Relaxed crystal structures

KAg3Te2 (P-1), relaxed in r2SCAN+rVV10:
{"group": "P-1", "cell": {"a": 8.893, "b": 4.533, "c": 9.066, "alpha": 91.41, "beta": 112.78, "gamma": 103.53}, "sites": [["K", "2i", 0.2671, 0.1258, 0.0484], ["Ag", "2i", 0.1238, 0.0791, 0.4142], ["Ag", "2i", 0.6154, 0.3042, 0.5403], ["Ag", "2i", 0.8258, 0.386, 0.3705], ["Te", "2i", 0.412, 0.2184, 0.7138], ["Te", "2i", 0.9614, 0.4703, 0.7843]]}

Cs2Ag2SnTe4 (C222), relaxed in r2SCAN+rVV10:
{"group": "C222", "cell": {"a": 6.801, "b": 14.715, "c": 6.719}, "sites": [["Cs", "4k", 0.25, 0.25, 0.2529], ["Ag", "2a", 0, 0, 0], ["Ag", "2c", 0.5, 0, 0.5], ["Sn", "2b", 0, 0.5, 0], ["Te", "8l", 0.2381, 0.3925, 0.762]]}
